Tetragonal BaCa5Ga2O2 from first principles

BaCa5Ga2O2 was modelled from Ca3GaO (Pm-3m; itself a constructed crystal) by replacing 16.7% of the Ca by Ba in an ordered pattern.

Structure relaxed by r2SCAN in a DFT program. Relaxed separately: the hybrid HSE06 and PBEsol.

Computing times, on virtual CPUs of a shared AMD EPYC server
Method | k-points | One run
r2SCAN | 6×6×6 | 53 s on 1 CPU
PBEsol | 6×6×6 | 40 s on 1 CPU
r2SCAN+D4 | 6×6×6 | 30 s on 1 CPU
HSE06 | 6×6×6 | 33 s on 8 CPUs
One run is the wall time to compute the 10-atom cell from scratch, at fixed geometry with those k-points, plus any analysis of its bands, orbitals and charges, which differs between methods.

A machine-learned potential finds that this structure, once disturbed, distorts and gains at least 5 meV per atom. HSE06 tends to make a metal's bands too wide and its moments too large, so a GGA is often nearer to measurement. The density of states is a broadened average over interpolated bands, and can be 20% or more from the value at the Fermi level itself.

Property | Method and value
Formation energy (eV/atom) | r2SCAN gives −1.441, HSE06 gives −1.311, PBEsol gives −1.358
Volume per atom (Å³) | r2SCAN gives 23.28, HSE06 gives 23.58, PBEsol gives 22.64
Bulk modulus (GPa) | HSE06 gives 48, PBEsol gives 50
Density of states within 0.4 eV of E_F (states/eV per atom) | r2SCAN gives 0.43, HSE06 gives 0.35, PBEsol gives 0.46
Shear modulus (GPa) | PBEsol gives 33
Debye temperature from elasticity (K) | PBEsol gives 347

It has no band gap in r2SCAN, and the states at the Fermi level are mainly Ga p. It has none in HSE06 either.

At 0 K, r2SCAN finds it unstable, with imaginary vibration at the zone centre (down to 51i cm⁻¹).

{"space_group": "I4/mmm (No. 139)", "abc_angstrom": [6.735, 6.735, 10.267], "angles": [90, 90, 90], "sites": [["O", "4e", 0, 0, 0.2362], ["Ba", "2b", 0, 0, 0.5], ["Ca", "2a", 0, 0, 0], ["Ca", "8f", 0.25, 0.25, 0.25], ["Ga", "4c", 0, 0.5, 0]]}